Relaxed structures: Fm-3m Ag(100) on I4/mmm Ca4Sb2O(001)

5 cells of Ag(100) on 2 of Ca4Sb2O(001), with [031] along [1-10]; the film is strained by +2.5% and +2.5% in the plane and −3.5% along its normal. The learned potential PET-MAD placed the film on the substrate, for up to three pairs of terminations. DFT then relaxed up to 6 Å on each side of the interface, with the rest of the substrate held and the rest of the film rigid, and the same atoms of each slab alone.

The interface (Ag30Ca24O6Sb12), relaxed in r2SCAN+rVV10:
72
Lattice="4.679 4.679 0 -4.679 4.679 0 0 0 48" pbc="T T F"
Ca 0 0 7.226
Ca 0 4.679 7.226
Sb 2.336 2.341 7.462
Sb 2.336 7.02 7.462
O 0 4.677 9.695
O 0 9.356 9.695
Ca 0.001 2.338 9.752
Ca -2.341 4.676 9.751
Ca 2.338 4.676 9.751
Ca 0.001 7.017 9.752
Sb -2.339 2.34 12.019
Sb 2.339 2.339 12.019
Ca 0 0 12.441
Ca 0 4.679 12.441
Ca -2.339 2.34 15.195
Ca 2.339 2.339 15.195
Sb 0 0 15.617
Sb 0 4.679 15.617
O -2.339 2.34 17.882
Ca 0 2.339 17.882
O 2.339 2.339 17.882
Ca -2.339 4.679 17.882
Ca 2.339 4.679 17.882
Ca 0 7.019 17.882
Sb 0 0 20.146
Sb 0 4.679 20.146
Ca -2.339 2.34 20.568
Ca 2.339 2.339 20.568
Ca 0 0 23.322
Ca 0 4.679 23.322
Sb -2.339 2.34 23.744
Sb 2.339 2.339 23.744
Ca 0.014 2.341 25.984
O -4.677 4.679 25.977
Ca -2.337 4.668 25.985
O 0.002 4.68 25.988
Ca 2.341 4.691 25.983
Ca -0.01 7.018 25.984
Sb -2.336 2.342 28.264
Sb -2.336 7.019 28.264
Ca 0.001 0.001 28.569
Ca 0.006 4.681 28.606
Ag 0.963 2.721 30.921
Ag -1.943 3.746 30.925
Ag 1.989 5.627 30.918
Ag -0.918 6.653 30.922
Ag -4.653 4.687 31.378
Ag 0.025 4.687 32.776
Ag -0.924 1.981 32.989
Ag 2.73 3.74 32.988
Ag -2.681 5.637 32.991
Ag 0.973 7.392 32.99
Ag 0.947 2.82 34.938
Ag -1.842 3.765 34.938
Ag -4.653 4.688 34.906
Ag 1.894 5.609 34.938
Ag -0.896 6.556 34.938
Ag -0.91 1.88 36.892
Ag 2.833 3.752 36.892
Ag 0.026 4.688 36.892
Ag -2.782 5.623 36.892
Ag 0.962 7.495 36.892
Ag 0.959 2.815 38.871
Ag -1.848 3.751 38.871
Ag -4.656 4.686 38.871
Ag 1.895 5.622 38.871
Ag -0.913 6.558 38.871
Ag -0.913 1.881 40.801
Ag 2.83 3.752 40.801
Ag 0.022 4.688 40.801
Ag -2.785 5.624 40.801
Ag 0.958 7.495 40.801

The strained slab of Fm-3m Ag(100) alone (Ag30), relaxed in r2SCAN+rVV10:
30
Lattice="4.679 4.679 0 -4.679 4.679 0 0 0 23.04" pbc="T T F"
Ag 0.969 2.82 6.628
Ag -1.838 3.755 6.628
Ag -4.645 4.691 6.628
Ag 1.905 5.627 6.628
Ag -0.902 6.563 6.628
Ag -0.901 1.883 8.558
Ag 2.842 3.754 8.558
Ag 0.035 4.69 8.558
Ag -2.773 5.626 8.558
Ag 0.97 7.497 8.558
Ag 0.971 2.817 10.537
Ag -1.836 3.753 10.537
Ag -4.644 4.689 10.537
Ag 1.907 5.625 10.537
Ag -0.9 6.561 10.537
Ag -0.899 1.882 12.503
Ag 2.844 3.753 12.503
Ag 0.037 4.689 12.503
Ag -2.771 5.625 12.503
Ag 0.972 7.497 12.503
Ag 0.97 2.816 14.482
Ag -1.838 3.752 14.482
Ag -4.645 4.688 14.482
Ag 1.906 5.624 14.482
Ag -0.902 6.559 14.482
Ag -0.903 1.882 16.412
Ag 2.84 3.754 16.412
Ag 0.033 4.69 16.412
Ag -2.774 5.625 16.412
Ag 0.969 7.497 16.412
